Relaxed structures: Fm-3m ThN(111) on P-3m1 La2O2S(0001)

4 cells of ThN(111) on 3 of La2O2S(0001), with [1-10] along [1-100]; the film is strained by −4.1% and −4.1% in the plane and +4.4% along its normal. The learned potential PET-MAD placed the film on the substrate, for up to three pairs of terminations. DFT then relaxed up to 6 Å on each side of the interface, with the rest of the substrate held and the rest of the film rigid, and the same atoms of each slab alone.

The interface (18 La, 16 N, 18 O, 9 S and 16 Th atoms), relaxed in r2SCAN+rVV10:
77
Lattice="0 7.0017 0 -6.0636 -3.5008 0 0 0 44.8" pbc="T T F"
O -2.026 -1.17 6.67
O -4.048 2.33 6.67
O -0.005 2.33 6.67
La -4.048 -2.337 7.239
La -2.027 1.164 7.239
La -0.006 4.665 7.239
S -4.047 0 9.206
S -0.005 0.001 9.206
S -2.026 3.501 9.206
La -2.028 -1.17 11.163
La -4.049 2.331 11.163
La -0.007 2.331 11.163
O -4.042 -2.334 11.795
O -2.021 1.167 11.795
O 0 4.668 11.795
O -2.021 -1.167 13.575
O -4.042 2.334 13.575
O 0 2.334 13.575
La -4.042 -2.334 14.21
La -2.021 1.167 14.21
La 0 4.668 14.21
S -4.042 0 16.151
S 0 0 16.151
S -2.021 3.501 16.151
La -2.021 -1.167 18.092
La -4.042 2.334 18.092
La 0 2.334 18.092
O -4.042 -2.334 18.727
O -2.021 1.167 18.727
O 0 4.668 18.727
O -2.021 -1.167 20.507
O -4.042 2.334 20.507
O 0 2.334 20.507
La -6.062 1.167 21.141
La -2.02 1.167 21.14
La -4.041 4.667 21.144
S -4.03 0.013 23.102
S -0.012 0.01 23.088
S -2.022 3.485 23.089
La -6.016 -1.144 24.895
La -4.1 2.385 24.903
La -2.005 5.767 24.892
O -4.031 -2.275 25.625
O -6.038 1.127 26.181
O -2.052 1.117 26.293
Th -4.047 1.066 27.939
Th -1.083 2.936 27.934
Th -4.045 4.659 27.899
Th -0.94 6.429 27.939
N -5.112 -0.571 29.439
N -2.019 1.152 29.404
N -5.054 2.833 29.43
N -1.955 4.652 29.44
Th -6.06 -2.357 30.999
Th -3.024 -0.61 31
Th -6.062 1.142 31.018
Th -3.039 2.89 30.999
N -4.043 1.134 32.577
N -1.014 2.891 32.572
N -4.043 4.643 32.571
N -1.008 6.392 32.577
Th -5.053 -0.61 34.105
Th -2.021 1.14 34.105
Th -5.053 2.891 34.105
Th -2.021 4.641 34.105
N -6.06 -2.356 35.446
N -3.029 -0.605 35.446
N -6.06 1.145 35.446
N -3.029 2.895 35.446
Th -4.042 1.137 37.333
Th -1.01 2.887 37.333
Th -4.042 4.637 37.333
Th -1.01 6.388 37.333
N -5.055 -0.613 38.221
N -2.023 1.138 38.221
N -5.055 2.888 38.221
N -2.023 4.638 38.221

The strained slab of Fm-3m ThN(111) alone (16 N and 16 Th atoms), relaxed in r2SCAN+rVV10:
32
Lattice="0 7.0017 0 -6.0636 -3.5008 0 0 0 24" pbc="T T F"
Th -4.047 1.148 6.858
Th -1.016 2.898 6.858
Th -4.047 4.648 6.858
Th -1.016 6.399 6.858
N -5.058 -0.602 8.299
N -2.026 1.148 8.299
N -5.058 2.899 8.299
N -2.026 4.649 8.299
Th -3.036 -0.603 9.881
Th -0.005 1.147 9.881
Th -3.036 2.898 9.881
Th -0.005 4.648 9.881
N -4.048 1.147 11.438
N -1.016 2.898 11.438
N -4.048 4.648 11.438
N -1.016 6.399 11.438
Th -5.06 -0.605 12.976
Th -2.028 1.146 12.976
Th -5.06 2.896 12.976
Th -2.028 4.647 12.976
N -3.036 -0.6 14.317
N -0.004 1.15 14.317
N -3.036 2.901 14.317
N -0.004 4.651 14.317
Th -4.049 1.142 16.204
Th -1.018 2.892 16.204
Th -4.049 4.643 16.204
Th -1.018 6.393 16.204
N -5.062 -0.607 17.093
N -2.03 1.143 17.093
N -5.062 2.894 17.093
N -2.03 4.644 17.093

The interface (18 La, 16 N, 18 O, 9 S and 16 Th atoms), relaxed in r2SCAN+rVV10:
77
Lattice="0 7.0017 0 -6.0636 -3.5008 0 0 0 44.8" pbc="T T F"
O -2.026 -1.17 6.902
O -4.048 2.33 6.902
O -0.005 2.33 6.902
La -4.048 -2.337 7.47
La -2.027 1.164 7.47
La -0.006 4.665 7.47
S -4.047 0 9.437
S -0.005 0.001 9.437
S -2.026 3.501 9.437
La -2.028 -1.17 11.395
La -4.049 2.331 11.395
La -0.007 2.331 11.395
O -4.042 -2.334 12.027
O -2.021 1.167 12.027
O 0 4.668 12.027
O -2.021 -1.167 13.807
O -4.042 2.334 13.807
O 0 2.334 13.807
La -4.042 -2.334 14.441
La -2.021 1.167 14.441
La 0 4.668 14.441
S -4.042 0 16.383
S 0 0 16.383
S -2.021 3.501 16.383
La -2.021 -1.167 18.324
La -4.042 2.334 18.324
La 0 2.334 18.324
O -4.042 -2.334 18.958
O -2.021 1.167 18.958
O 0 4.668 18.958
O -2.021 -1.167 20.738
O -4.042 2.334 20.738
O 0 2.334 20.738
La -4.057 -2.325 21.374
La -6.05 1.175 21.374
La -2.023 1.15 21.374
S -4.043 0 23.325
S -0.001 -0.001 23.339
S -2.022 3.5 23.287
La -3.947 2.384 25.271
La -0.095 2.391 25.272
La -2.028 5.724 25.27
O -4.273 -2.182 25.97
O -2.039 0.889 25.971
O -5.817 1.288 25.971
N -0.404 2.477 27.723
N -3.716 2.61 27.722
N -1.948 5.409 27.723
Th -4.597 -2.038 28.354
Th -2.002 0.533 28.355
Th -5.527 1.496 28.354
N -4.043 -0.003 29.018
Th -2.021 3.497 29.08
N -0.001 6.996 30.064
N -2.858 1.899 30.715
N -0.218 3.569 30.718
N -2.988 5.022 30.717
Th -4.042 -0.003 31.595
Th -0.938 1.7 31.987
Th -4.12 3.457 31.984
Th -1.005 5.337 31.983
N -5.053 -1.755 33.471
N -2.022 -0.004 33.471
N -5.053 1.746 33.471
N -2.022 3.497 33.471
Th -6.062 -0.006 35.002
Th -3.03 1.745 35.002
Th -6.062 3.495 35.002
Th -3.03 5.246 35.002
N -4.04 -0.004 36.546
N -1.008 1.746 36.546
N -4.04 3.497 36.546
N -1.008 5.247 36.546
Th -5.048 -1.757 37.981
Th -2.017 -0.007 37.981
Th -5.048 1.744 37.981
Th -2.017 3.494 37.981

The strained slab of Fm-3m ThN(111) alone (16 N and 16 Th atoms), relaxed in r2SCAN+rVV10:
32
Lattice="0 7.0017 0 -6.0636 -3.5008 0 0 0 24" pbc="T T F"
N -4.045 -0.007 6.862
N -1.014 1.743 6.862
N -4.045 3.494 6.862
N -1.014 5.244 6.862
Th -5.056 -1.758 7.704
Th -2.024 -0.007 7.704
Th -5.056 1.743 7.704
Th -2.024 3.494 7.704
N -3.035 1.739 9.665
N -0.003 3.49 9.665
N -3.035 5.24 9.665
N -0.003 6.991 9.665
Th -4.043 -0.006 11.029
Th -1.011 1.744 11.029
Th -4.043 3.495 11.029
Th -1.011 5.245 11.029
N -5.055 -1.758 12.58
N -2.023 -0.008 12.58
N -5.055 1.742 12.58
N -2.023 3.493 12.58
Th -3.032 1.741 14.111
Th 0 3.491 14.111
Th -3.032 5.242 14.111
Th 0 6.992 14.111
N -4.042 -0.008 15.655
N -1.01 1.742 15.655
N -4.042 3.493 15.655
N -1.01 5.243 15.655
Th -5.05 -1.761 17.09
Th -2.019 -0.011 17.09
Th -5.05 1.74 17.09
Th -2.019 3.49 17.09
